Relaxed structures from a DFT study of these cases:
- an O vacancy with added 2 H near the interface of amorphous HfO2 on amorphous SiO2
- an O vacancy near the interface of amorphous HfO2 on amorphous SiO2

They can include metastable forms and reference structures, such as a clean host or a free molecule. Learned potentials proposed many of the starting structures, and made any amorphous part.

A periodic cell (H2Hf40O149Si35, charge +1, net moment 1 μB), relaxed in r2SCAN:
226
Lattice="11 0 0 0 11 0 0 0 24.3671" pbc="T T T"
O 7.04 3.72 0.081
Hf 8.054 7.377 0.13
Si 7.99 2.397 0.188
Hf 3.319 10.781 0.213
O 0.813 8.743 0.544
O 1.223 3.282 0.555
O 7.019 1.283 0.934
Hf 4.354 7.623 0.888
O 9.313 2.824 1.074
Hf 10.625 4.631 1.133
O 6.267 8.028 1.225
O 1.641 0.292 1.262
Hf 10.824 10.408 1.335
O 9.056 8.747 1.378
O 8.742 5.855 1.473
Hf 7.265 10.104 1.463
O 3.994 0.908 1.862
O 3.417 9.283 1.882
O 9.028 0.167 1.967
Hf 2.246 2.126 2.056
O 0.678 5.895 2.265
O 4.189 3.398 2.512
O 3.474 6.72 2.466
Hf 5.668 1.973 2.683
O 0.188 1.46 2.918
O 5.835 10.806 2.919
O 7.388 3.04 2.97
O 0.223 9.168 2.976
Hf 9.252 1.904 3.087
O 9.837 4.148 3.218
Hf 7.927 4.992 3.175
Hf 1.663 7.674 3.18
O 7.556 9.162 3.285
O 1.563 3.503 3.4
Hf 9.357 8.318 3.375
Hf 3.73 10.475 3.491
O 6.005 5.524 3.618
Hf 4.026 5.104 3.661
O 2.563 1.034 3.92
Hf 0.412 5.025 4.298
O 8.366 6.695 4.307
O 8.18 0.62 4.351
O 10.948 7.143 4.373
O 2.757 8.776 4.472
O 5.375 1.702 4.625
O 2.218 6.004 4.582
Hf 6.682 10.129 4.827
Hf 1.121 2 4.963
O 10.002 2.331 5.161
O 4.689 10.193 5.215
O 3.879 3.896 5.318
O 9.29 9.131 5.281
O 7.666 4.449 5.439
O 6.173 8.202 5.435
O 4.518 6.298 5.56
Hf 6.577 6.251 5.644
O 0.286 0.181 5.656
O 1.263 3.892 5.817
O 10.198 5.335 5.985
Hf 9.2 0.374 6.064
Hf 4.149 8.374 6.111
Hf 9.843 7.339 6.159
Hf 4.445 2.201 6.313
Hf 9.122 3.648 6.543
O 2.418 1.643 6.61
Hf 2.746 5.157 6.563
O 7.304 10.677 6.685
O 8.091 6.825 7.057
O 8.385 1.869 7.158
O 0.424 8.065 7.173
Hf 0.831 10.114 7.199
O 3.149 7.022 7.404
O 2.768 9.695 7.365
O 4.884 0.564 7.522
O 5.899 2.897 7.578
O 9.812 10.321 7.754
O 3.403 3.708 7.941
O 5.091 8.73 7.894
O 0.011 3.063 8.035
O 1.216 5.545 8.034
O 5.815 5.783 8.089
Hf 6.766 0.999 8.201
O 8.856 4.325 8.432
Hf 1.829 2.259 8.487
O 0.877 0.467 8.682
Hf 1.724 7.429 8.757
Hf 7.762 6.023 8.904
Hf 4.029 10.345 8.934
Hf 5.101 4.01 9.221
Hf 10.826 4.644 9.269
Hf 4.931 7.375 9.358
O 3.321 1.278 9.493
O 8.426 1.114 9.644
O 9.664 6.442 9.614
O 0.471 8.956 9.638
O 6.111 10.447 9.568
O 3.216 8.488 9.674
Hf 10.075 10.844 9.717
O 3.796 5.8 9.911
O 6.971 7.578 9.864
O 5.958 2.199 10.041
O 6.899 4.602 10.164
O 1.38 3.568 10.29
O 1.112 6.333 10.497
Hf 7.955 2.885 10.604
O 9.076 9.269 10.683
O 9.812 3.702 10.911
Hf 10.505 7.779 10.873
O 3.992 3.652 11
Hf 7.047 9.386 10.979
O 10.829 0.922 11.133
O 3.898 10.588 11.242
O 5.15 8.347 11.303
Hf 4.175 1.676 11.381
Hf 2.598 5.085 11.442
Hf 0.27 2.634 11.904
H 6.017 5.726 12.105
H 8.987 6.649 12.228
Si 4.177 9.315 12.193
O 7.327 10.902 12.173
O 2.358 1.895 12.334
O 7.809 2.449 12.468
O 0.241 7.835 12.655
O 5.393 1.559 12.908
O 1.014 4.381 12.976
O 3.47 5.916 13.009
O 7.298 8.228 13.025
O 2.912 8.704 12.993
Si 6.957 1.191 13.069
O 5.203 9.758 13.405
Si 8.4 7.125 13.518
Si 1.845 1.438 13.843
O 0.318 1.926 13.779
O 1.966 10.863 13.993
Si 0.066 7.612 14.235
Si 6.14 8.696 14.168
O 9.641 4.177 14.251
O 7.72 5.891 14.274
Si 0.245 4.564 14.441
Si 4.321 6.045 14.372
O 5.354 7.321 14.398
Si 2.335 9.366 14.376
O 9.469 7.852 14.477
O 7.392 0.923 14.598
O 5.079 4.622 14.599
O 0.422 6.141 14.729
O 2.798 2.178 14.891
O 1.019 8.659 14.975
Si 8.42 4.727 15.192
O 7.018 9.399 15.327
O 3.444 9.327 15.546
O 3.468 6.297 15.743
O 7.221 3.785 15.756
O 0.702 3.863 15.814
Si 7.642 10.872 15.777
Si 5.601 3.91 15.97
O 4.943 2.456 16.271
O 9.197 10.93 16.251
Si 3.392 2.009 16.385
O 9.179 5.374 16.453
O 3.088 0.52 16.899
O 0.304 1.438 16.869
Si 3.373 9.952 17.04
O 6.831 0.303 17.095
Si 0.893 2.951 17.131
O 5.07 4.831 17.213
Si 4.198 6.212 17.2
O 2.498 2.934 17.374
O 5.308 7.368 17.437
Si 9.995 0.672 17.465
O 4.771 9.852 17.756
O 2.364 9.08 17.946
Si 8.942 5.72 18.008
O 9.144 1.834 18.247
O 7.614 6.561 18.154
Si 6.173 10.388 18.232
O 3.088 6.489 18.345
O 0.158 3.492 18.476
O 10.195 6.581 18.521
Si 6.447 7.535 18.578
O 7.028 9.049 18.555
O 10.348 10.581 18.61
O 8.715 4.364 18.844
Si 2.6 7.893 19.036
Si 9.694 3.116 19.09
O 5.967 0.272 19.543
O 1.217 7.635 19.762
Si 10.678 7.251 19.901
O 5.917 7.123 20.055
Si 9.882 10.214 20.124
O 3.66 8.395 20.172
O 9.863 8.607 20.261
O 8.412 10.782 20.469
Si 7.015 0.543 20.721
O 9.697 2.858 20.702
O 7.21 2.131 20.809
O 10.491 6.17 21.1
Si 4.735 7.574 21.071
O 10.92 10.91 21.161
Si 8.372 2.874 21.645
O 3.946 6.304 21.69
O 7.842 4.351 22.02
O 6.326 0.024 22.078
O 5.417 8.526 22.219
Si 0.441 0.355 22.614
O 1.007 1.891 22.581
O 1.054 7.516 22.613
O 5.219 4.248 22.653
Si 10.685 6.588 22.654
O 2.61 4.137 22.768
Si 3.893 5.166 22.858
O 1.743 10.306 22.943
Si 6.138 9.745 23.011
O 8.541 2.059 23.054
Si 6.702 4.655 23.144
O 9.447 7.462 23.147
Si 1.99 2.822 23.494
Si 1.608 8.697 23.529
O 6.78 6.191 23.553
O 10.799 5.34 23.689
O 10.452 0.056 23.828
O 3.204 8.64 23.839
O 7.516 9.354 23.773
O 3.117 1.812 24.087
O 3.948 5.946 24.269
O 5.277 10.246 24.317

A periodic cell (H2Hf40O149Si35), relaxed in r2SCAN:
226
Lattice="11 0 0 0 11 0 0 0 24.3671" pbc="T T T"
O 7.059 3.642 0.123
Hf 8.056 7.346 0.136
Si 8.022 2.317 0.195
Hf 3.273 10.723 0.256
O 0.802 8.62 0.482
O 1.193 3.263 0.557
O 7.058 1.186 0.924
Hf 4.346 7.593 0.916
O 9.357 2.769 1.043
Hf 10.618 4.645 1.145
O 1.546 0.237 1.305
O 8.74 5.725 1.302
O 6.272 8.019 1.254
Hf 10.797 10.22 1.252
O 9.059 8.667 1.449
Hf 7.335 10.067 1.516
O 3.968 0.836 1.857
O 3.416 9.253 1.885
O 9.139 0.159 1.99
Hf 2.256 2.13 2.057
O 0.587 5.964 2.317
O 4.218 3.289 2.363
O 3.408 6.699 2.453
Hf 5.698 1.902 2.621
O 7.434 2.925 2.899
O 5.855 10.783 2.891
O 0.311 1.731 3.022
Hf 7.818 4.917 2.981
O 0.242 9.117 2.994
Hf 9.331 1.919 3.105
O 9.821 4.171 3.195
O 1.844 3.732 3.313
Hf 1.677 7.649 3.271
O 5.88 5.436 3.379
O 7.668 9.272 3.377
Hf 3.85 4.938 3.513
Hf 3.709 10.471 3.514
Hf 9.407 8.304 3.562
O 2.611 1.088 3.934
O 8.247 6.658 3.994
Hf 0.364 5.074 4.34
O 8.295 0.634 4.399
O 2.782 8.816 4.493
O 5.492 1.711 4.596
O 2.222 6.042 4.603
O 10.95 7.131 4.561
Hf 6.698 10.254 4.847
Hf 1.161 2.07 4.994
O 10.007 2.421 5.183
O 7.536 4.447 5.206
O 4.703 10.291 5.21
O 3.968 3.943 5.269
Hf 6.587 6.363 5.336
O 6.175 8.321 5.332
O 9.326 9.001 5.49
O 4.58 6.37 5.603
O 0.337 0.257 5.653
O 1.324 3.944 5.753
O 10.112 5.304 6.037
Hf 9.28 0.401 6.144
Hf 4.205 8.461 6.154
Hf 4.544 2.257 6.276
Hf 8.891 3.696 6.409
Hf 2.862 5.262 6.536
O 2.524 1.696 6.585
Hf 9.905 7.304 6.554
O 7.383 10.683 6.72
O 7.867 6.703 6.928
O 8.441 1.884 7.193
O 0.657 8.205 7.178
O 2.954 9.897 7.21
Hf 1.015 10.194 7.17
O 4.976 0.658 7.498
O 3.23 7.107 7.482
O 6.022 2.944 7.556
O 1.269 5.585 7.827
O 9.975 10.394 7.81
O 0.11 2.961 7.937
O 3.493 3.777 7.906
O 5.155 8.808 7.912
Hf 6.847 0.998 8.226
O 8.829 4.371 8.32
Hf 1.937 2.298 8.467
O 5.641 5.795 8.458
O 9.808 6.83 8.657
O 1.118 0.414 8.78
Hf 10.799 4.635 8.941
Hf 7.762 6.104 8.945
Hf 1.73 7.397 8.858
Hf 4.069 10.487 8.928
Hf 5.191 3.942 9.222
Hf 4.822 7.488 9.365
O 3.477 1.458 9.523
O 3.135 8.781 9.562
O 6.133 10.499 9.553
O 8.491 1.024 9.674
O 6.878 7.666 9.833
O 0.428 8.855 9.803
Hf 10.223 10.709 9.796
O 3.25 6.302 10.03
O 6.024 2.195 10.082
O 7.008 4.541 10.142
O 1.435 3.552 10.181
O 0.694 6.051 10.211
Hf 8.025 2.823 10.592
O 9.867 3.691 10.707
H 8.839 6.28 10.674
O 9.057 9.215 10.685
Hf 10.349 7.51 10.805
O 3.987 3.888 10.972
Hf 7.05 9.42 10.952
O 10.832 0.895 11.234
O 5.065 8.468 11.321
O 4.03 10.797 11.31
Hf 4.178 1.875 11.449
Hf 2.392 5.308 11.51
Hf 0.323 2.706 11.687
O 0.941 7.151 12.226
Si 4.178 9.491 12.242
O 7.241 10.877 12.248
H 7.668 5.726 12.267
O 2.331 1.908 12.398
O 7.915 2.402 12.461
O 0.928 4.415 12.829
O 5.441 1.721 12.944
O 2.776 9.047 12.9
O 9.642 7.299 12.952
O 7.239 8.137 12.967
Si 6.974 1.226 13.09
O 3.431 6.006 13.076
Si 8.1 6.746 13.206
O 5.164 9.746 13.541
Si 0.207 7.173 13.653
O 0.304 2.373 13.832
Si 1.704 1.529 13.879
O 1.363 10.973 14.008
Si 6.191 8.674 14.165
Si 1.931 9.485 14.217
O 9.478 4.082 14.296
Si 0.143 4.243 14.359
Si 4.279 6.098 14.431
O 0.65 8.518 14.428
O 5.37 7.327 14.496
O 7.392 0.97 14.63
O 5.025 4.66 14.639
O 0.223 5.922 14.613
O 7.934 6.185 14.7
O 2.764 2.011 14.964
O 7.18 9.386 15.241
Si 8.44 4.761 15.342
O 2.905 9.451 15.497
Si 7.739 10.865 15.732
O 7.16 3.875 15.82
O 3.418 6.336 15.803
O 0.676 3.861 15.858
Si 5.545 3.923 15.996
O 9.31 10.969 16.153
O 4.926 2.442 16.264
Si 3.384 1.986 16.459
O 9.291 5.134 16.643
O 0.36 1.441 16.908
Si 3.33 9.959 16.965
O 7.019 0.216 17.126
O 3.124 0.544 17.112
Si 0.896 2.974 17.176
O 4.902 9.799 17.198
O 4.958 4.776 17.261
Si 4.1 6.158 17.27
Si 10.018 0.686 17.436
O 2.507 2.979 17.394
O 5.21 7.286 17.585
O 2.527 9.081 18.043
Si 8.957 5.661 18.116
O 7.588 6.468 18.115
Si 6.145 10.278 18.082
O 9.154 1.858 18.194
O 2.978 6.422 18.408
O 0.166 3.468 18.549
O 10.172 6.608 18.558
Si 6.426 7.415 18.632
O 6.933 8.947 18.562
O 10.32 10.569 18.574
O 8.741 4.366 19.048
Si 9.694 3.074 19.139
Si 2.622 7.863 19.105
O 5.838 0.145 19.408
O 1.196 7.726 19.785
Si 10.67 7.277 19.927
O 5.983 7.001 20.138
Si 9.832 10.212 20.084
O 3.724 8.291 20.228
O 9.816 8.611 20.27
O 8.337 10.755 20.343
Si 6.897 0.437 20.597
O 9.633 2.686 20.723
O 7.102 2.024 20.77
O 10.478 6.168 21.097
Si 4.784 7.457 21.138
O 10.864 10.906 21.127
Si 8.28 2.735 21.627
O 3.962 6.193 21.717
O 7.788 4.221 22.021
O 6.255 10.864 21.952
O 5.448 8.384 22.307
O 1.076 7.471 22.549
Si 0.407 0.297 22.59
O 0.971 1.836 22.592
O 5.207 4.154 22.74
Si 10.696 6.561 22.657
O 2.599 4.069 22.785
Si 3.887 5.085 22.912
O 1.716 10.248 22.915
O 8.467 1.935 23.04
Si 6.12 9.688 23.02
Si 6.703 4.572 23.184
O 9.466 7.445 23.165
Si 1.944 2.772 23.514
Si 1.622 8.635 23.484
O 6.802 6.115 23.563
O 10.851 5.32 23.678
O 3.201 8.587 23.839
O 7.508 9.349 23.8
O 10.407 10.95 23.779
O 3.057 1.76 24.128
O 3.942 5.896 24.303
O 5.216 10.241 24.257

A periodic cell (H2Hf40O149Si35), relaxed in r2SCAN:
226
Lattice="11 0 0 0 11 0 0 0 24.3671" pbc="T T T"
O 7.042 3.649 0.097
Si 8.039 2.348 0.18
Hf 8.036 7.35 0.155
Hf 3.267 10.703 0.27
O 0.806 8.595 0.497
O 1.191 3.277 0.569
O 7.082 1.193 0.881
Hf 4.337 7.556 0.948
O 9.347 2.792 1.073
Hf 10.601 4.647 1.139
O 1.535 0.223 1.326
O 8.721 5.722 1.32
O 6.251 8.028 1.279
Hf 10.79 10.198 1.257
O 9.053 8.661 1.454
Hf 7.334 10.074 1.522
O 3.952 0.827 1.876
O 3.423 9.242 1.888
O 9.136 0.152 1.992
Hf 2.237 2.116 2.072
O 0.58 5.937 2.331
O 4.186 3.283 2.404
O 3.396 6.676 2.493
Hf 5.676 1.897 2.624
O 7.412 2.91 2.906
O 5.86 10.782 2.888
O 0.29 1.716 3.026
Hf 7.816 4.898 3.003
O 0.223 9.091 3
Hf 9.314 1.906 3.115
O 9.804 4.161 3.212
Hf 1.646 7.617 3.288
O 1.812 3.69 3.38
O 5.866 5.397 3.427
O 7.657 9.245 3.376
Hf 3.694 10.455 3.519
Hf 3.831 4.925 3.583
Hf 9.389 8.274 3.569
O 2.593 1.067 3.955
O 8.224 6.632 4.02
O 8.27 0.611 4.399
Hf 0.34 5.051 4.363
O 2.742 8.802 4.498
O 5.438 1.689 4.587
O 2.189 6.019 4.645
O 10.927 7.109 4.567
Hf 6.684 10.2 4.852
Hf 1.143 2.061 5
O 9.994 2.406 5.203
O 7.547 4.407 5.243
O 4.693 10.233 5.201
O 3.91 3.908 5.328
O 6.148 8.263 5.333
Hf 6.555 6.308 5.359
O 9.307 8.965 5.495
O 0.302 0.231 5.614
O 4.538 6.316 5.624
O 1.269 3.931 5.82
Hf 9.254 0.386 6.14
O 10.1 5.298 6.054
Hf 4.16 8.393 6.146
Hf 4.49 2.192 6.271
Hf 8.906 3.673 6.456
O 2.467 1.662 6.606
Hf 2.791 5.214 6.612
Hf 9.864 7.27 6.575
O 7.368 10.635 6.721
O 7.847 6.651 6.939
Hf 0.989 10.118 7.096
O 8.4 1.856 7.189
O 0.622 8.13 7.222
O 2.928 9.832 7.167
O 4.939 0.592 7.477
O 5.978 2.873 7.54
O 3.158 7.06 7.524
O 9.97 10.348 7.774
O 3.43 3.719 7.947
O 5.104 8.744 7.903
O 0.064 2.936 8.045
O 1.232 5.514 8.014
Hf 6.809 0.939 8.232
O 8.833 4.306 8.389
O 5.593 5.719 8.425
Hf 1.882 2.229 8.509
O 1.145 0.304 8.716
O 9.759 6.779 8.698
Hf 7.697 6.014 8.939
Hf 3.993 10.423 8.885
Hf 1.642 7.358 8.973
Hf 10.775 4.577 9.126
Hf 5.176 3.852 9.186
Hf 4.769 7.406 9.335
O 3.462 1.389 9.509
O 3.076 8.714 9.577
O 6.028 10.454 9.554
O 8.463 0.986 9.653
O 6.842 7.604 9.8
Hf 10.224 10.626 9.753
O 0.353 8.799 9.863
O 6.007 2.111 10.068
O 6.946 4.455 10.127
O 3.216 6.209 10.06
O 1.401 3.501 10.268
O 0.654 6.095 10.525
Hf 8.022 2.774 10.585
H 8.719 6.039 10.643
O 8.954 9.201 10.59
O 9.85 3.619 10.823
Hf 10.052 7.438 10.77
O 4.027 3.774 10.949
Hf 6.977 9.372 10.944
O 10.905 0.853 11.101
O 5.017 8.371 11.275
O 3.884 10.69 11.332
Hf 4.223 1.745 11.42
Hf 2.478 5.031 11.457
Hf 0.272 2.584 11.851
Si 4.144 9.371 12.209
O 7.236 10.886 12.159
H 1.238 8.225 12.329
O 2.398 1.974 12.354
O 7.913 2.384 12.47
O 0.329 7.912 12.517
O 7.238 8.228 12.894
O 5.442 1.651 12.951
O 0.967 4.352 12.963
O 3.365 5.929 13.01
O 2.831 8.758 12.986
Si 6.987 1.185 13.07
Si 8.526 7.155 13.131
O 5.151 9.71 13.459
Si 1.867 1.5 13.849
O 0.324 1.906 13.757
O 7.798 5.946 13.996
O 2.061 10.934 14.048
Si 6.17 8.626 14.106
Si 0.006 7.671 14.159
O 9.627 4.16 14.262
Si 4.259 6.048 14.338
O 9.44 7.96 14.296
Si 0.204 4.588 14.411
O 5.351 7.269 14.361
Si 2.333 9.419 14.417
O 7.428 0.881 14.591
O 4.979 4.606 14.556
O 0.373 6.191 14.612
O 2.792 2.26 14.909
O 0.968 8.716 14.894
Si 8.374 4.856 15.048
O 7.045 9.333 15.276
O 7.187 3.904 15.646
O 3.396 9.296 15.613
O 3.436 6.338 15.726
Si 7.653 10.799 15.742
O 0.699 3.939 15.805
Si 5.578 3.952 15.918
O 4.955 2.49 16.28
O 9.062 5.565 16.332
O 9.202 10.879 16.25
Si 3.402 2.047 16.389
O 0.291 1.467 16.81
O 3.11 0.544 16.88
O 6.809 0.235 17.041
Si 0.884 2.979 17.093
Si 3.354 9.975 17.087
O 5.06 4.876 17.167
Si 4.192 6.259 17.166
Si 10.009 0.663 17.429
O 2.484 2.95 17.377
O 5.314 7.402 17.409
O 4.732 9.867 17.841
Si 8.897 5.743 17.92
O 2.331 9.131 18.008
O 9.145 1.801 18.227
O 7.591 6.565 18.242
Si 6.168 10.389 18.234
O 3.098 6.535 18.328
O 0.143 3.494 18.443
O 10.174 6.547 18.476
Si 6.411 7.541 18.596
O 7.003 9.05 18.599
O 10.413 10.586 18.574
O 8.682 4.331 18.666
Si 9.668 3.121 19.026
Si 2.571 7.903 19.058
O 6.017 0.326 19.515
O 1.179 7.58 19.733
Si 10.634 7.221 19.862
O 5.832 7.105 20.045
Si 9.923 10.208 20.077
O 3.589 8.376 20.243
O 9.843 8.6 20.196
O 8.474 10.826 20.419
O 9.669 2.931 20.648
Si 7.061 0.547 20.706
O 7.217 2.137 20.837
O 10.416 6.16 21.075
Si 4.693 7.551 21.108
O 10.98 10.858 21.125
Si 8.384 2.901 21.642
O 3.933 6.27 21.742
O 6.398 10.966 22.043
O 7.828 4.36 22.051
O 5.427 8.498 22.222
O 1.027 7.49 22.531
Si 0.446 0.28 22.606
O 0.984 1.828 22.612
Si 10.653 6.566 22.632
O 5.21 4.203 22.685
O 2.605 4.07 22.782
Si 3.877 5.114 22.898
O 8.608 2.075 23.037
Si 6.128 9.733 23.017
O 1.752 10.238 22.961
Si 6.686 4.621 23.187
O 9.416 7.434 23.151
Si 1.952 2.779 23.529
Si 1.626 8.607 23.496
O 6.728 6.153 23.618
O 10.825 5.332 23.67
O 7.486 9.335 23.824
O 10.418 10.921 23.77
O 3.204 8.538 23.853
O 3.049 1.762 24.164
O 5.2 10.274 24.238
O 3.923 5.87 24.32

A periodic cell (H2Hf40O149Si35, charge -2), relaxed in r2SCAN:
226
Lattice="11 0 0 0 11 0 0 0 24.3671" pbc="T T T"
O 7.027 3.681 0.051
Si 7.994 2.371 0.184
Hf 8.033 7.355 0.214
Hf 3.322 10.782 0.227
O 1.201 3.287 0.561
O 0.811 8.749 0.622
O 7.022 1.251 0.895
Hf 4.309 7.608 0.927
O 9.299 2.801 1.083
Hf 10.557 4.622 1.186
O 6.226 8.017 1.236
O 1.639 0.292 1.271
Hf 10.819 10.429 1.447
O 8.686 5.776 1.469
O 9.017 8.694 1.472
Hf 7.27 10.098 1.517
O 3.983 0.923 1.855
O 3.5 9.329 1.85
O 8.995 0.158 2.006
Hf 2.224 2.138 2.079
O 0.586 5.907 2.312
O 4.114 3.391 2.506
O 3.391 6.732 2.477
Hf 5.63 1.979 2.712
O 0.139 1.4 2.892
O 5.84 10.833 2.935
O 7.364 2.998 2.972
Hf 9.218 1.899 3.149
O 0.173 9.157 3.052
O 9.79 4.13 3.239
Hf 7.859 4.979 3.244
Hf 1.569 7.636 3.265
O 7.525 9.158 3.338
O 1.48 3.497 3.394
Hf 9.315 8.293 3.548
Hf 3.718 10.491 3.496
O 5.928 5.47 3.613
Hf 3.961 5.099 3.686
O 2.526 1.042 3.905
O 8.298 6.657 4.287
O 8.175 0.592 4.394
Hf 0.332 5.025 4.374
O 2.732 8.813 4.425
O 10.907 7.129 4.501
O 5.32 1.741 4.629
O 2.156 6.006 4.601
Hf 6.658 10.091 4.891
Hf 1.102 2.018 4.988
O 9.982 2.362 5.176
O 4.675 10.208 5.203
O 3.83 3.893 5.304
O 6.097 8.163 5.412
O 9.238 9.071 5.419
O 7.631 4.433 5.456
O 0.248 0.195 5.608
O 4.436 6.295 5.57
O 1.248 3.906 5.818
Hf 6.514 6.214 5.77
Hf 9.184 0.334 6.122
O 10.134 5.323 6.057
Hf 4.08 8.392 6.111
Hf 4.434 2.242 6.369
Hf 9.868 7.295 6.48
O 2.388 1.648 6.597
Hf 9.081 3.629 6.634
Hf 2.748 5.186 6.613
O 7.294 10.64 6.732
O 7.968 6.873 7.05
O 0.61 8.164 7.076
O 8.367 1.839 7.176
O 2.822 9.809 7.244
Hf 0.893 10.181 7.156
O 4.879 0.601 7.504
O 3.165 7.05 7.5
O 5.927 2.916 7.587
O 5.046 8.817 7.817
O 9.866 10.306 7.759
O 3.427 3.685 7.913
O 10.977 3.067 7.999
O 1.264 5.513 7.998
O 5.811 5.766 8.009
Hf 6.752 0.986 8.254
Hf 1.794 2.28 8.496
O 8.81 4.324 8.509
O 0.928 0.462 8.695
O 9.953 6.716 8.669
Hf 1.568 7.456 8.823
Hf 3.994 10.369 8.911
Hf 7.86 6.153 9.007
Hf 5.145 4.049 9.239
Hf 4.81 7.373 9.203
Hf 10.808 4.705 9.268
O 3.326 1.295 9.483
O 6.768 7.75 9.546
O 3.116 8.542 9.601
O 6.018 10.488 9.579
O 8.415 1.067 9.653
O 0.353 8.898 9.693
Hf 10.14 10.653 9.77
O 3.81 5.755 9.912
O 5.963 2.207 10.03
O 6.895 4.649 10.167
O 1.421 3.518 10.253
O 1.066 6.214 10.441
Hf 7.986 2.875 10.552
O 8.973 9.198 10.608
H 9.76 5.576 10.736
H 8.408 6.837 10.694
O 9.896 3.399 10.8
Hf 10.182 7.433 10.88
Hf 7 9.312 10.934
O 4.014 3.627 11.019
O 10.907 0.73 11.192
O 5.064 8.275 11.234
Hf 4.235 1.648 11.348
O 3.876 10.57 11.26
Hf 2.585 5.038 11.405
Hf 0.337 2.486 11.848
O 7.301 10.873 12.104
Si 4.173 9.268 12.166
O 2.418 1.844 12.327
O 7.819 2.426 12.424
O 0.319 7.83 12.49
O 5.417 1.534 12.918
O 1.02 4.295 12.928
O 7.295 8.187 12.881
Si 6.986 1.156 13.009
O 3.456 5.894 12.976
O 2.932 8.66 13.005
Si 8.587 7.095 13.149
O 5.228 9.675 13.371
Si 1.903 1.409 13.832
O 0.368 1.858 13.771
O 7.8 5.903 14.024
Si 0.043 7.617 14.053
Si 6.22 8.603 14.066
O 2.08 10.852 14.053
O 9.66 4.126 14.27
Si 4.319 6.03 14.319
Si 0.249 4.561 14.37
O 5.398 7.255 14.364
O 9.464 7.87 14.352
Si 2.339 9.316 14.369
O 7.47 0.866 14.535
O 5.036 4.587 14.563
O 0.42 6.142 14.601
O 2.832 2.195 14.88
O 0.988 8.635 14.886
Si 8.414 4.826 15.059
O 7.064 9.325 15.253
O 3.41 9.247 15.59
O 7.23 3.87 15.683
O 3.486 6.307 15.71
Si 7.659 10.794 15.701
O 0.73 3.892 15.779
Si 5.619 3.928 15.924
O 4.975 2.473 16.28
O 9.189 10.865 16.277
Si 3.425 2.012 16.363
O 9.097 5.527 16.359
O 0.297 1.434 16.817
O 3.145 0.514 16.875
O 6.777 0.235 16.982
Si 3.36 9.937 17.044
Si 0.899 2.948 17.067
Si 4.236 6.24 17.149
O 5.088 4.848 17.178
Si 10.011 0.647 17.439
O 2.499 2.909 17.356
O 5.378 7.364 17.391
O 4.735 9.812 17.818
Si 8.944 5.733 17.937
O 2.326 9.122 17.991
O 9.144 1.793 18.227
Si 6.162 10.381 18.181
O 3.143 6.544 18.311
O 7.66 6.582 18.286
O 0.16 3.463 18.429
O 10.226 6.517 18.519
Si 6.454 7.545 18.584
O 7.029 9.062 18.556
O 10.429 10.601 18.614
O 8.709 4.327 18.695
Si 9.687 3.104 19.026
Si 2.599 7.905 19.041
O 6.012 0.32 19.465
O 1.233 7.557 19.765
Si 10.682 7.211 19.897
O 5.865 7.141 20.041
Si 9.921 10.208 20.107
O 3.623 8.409 20.208
O 9.895 8.598 20.212
O 8.443 10.779 20.399
O 9.674 2.901 20.65
Si 7.044 0.527 20.67
O 7.22 2.113 20.809
O 10.462 6.176 21.129
Si 4.706 7.576 21.088
O 10.899 10.886 21.21
Si 8.374 2.885 21.631
O 3.921 6.296 21.693
O 7.811 4.351 21.997
O 6.368 10.95 22.003
O 5.414 8.502 22.233
O 0.961 1.877 22.611
O 5.2 4.249 22.647
Si 0.406 0.334 22.676
Si 10.632 6.591 22.696
O 0.992 7.536 22.662
O 2.584 4.123 22.76
Si 3.867 5.156 22.867
O 8.575 2.077 23.037
Si 6.151 9.73 23.011
O 1.715 10.292 22.981
Si 6.687 4.649 23.147
O 9.385 7.457 23.172
Si 1.959 2.816 23.511
O 6.766 6.175 23.575
Si 1.576 8.694 23.594
O 10.755 5.34 23.721
O 7.504 9.342 23.81
O 10.429 0.028 23.894
O 3.177 8.612 23.853
O 3.103 1.809 24.062
O 5.257 10.292 24.249
O 3.915 5.926 24.276
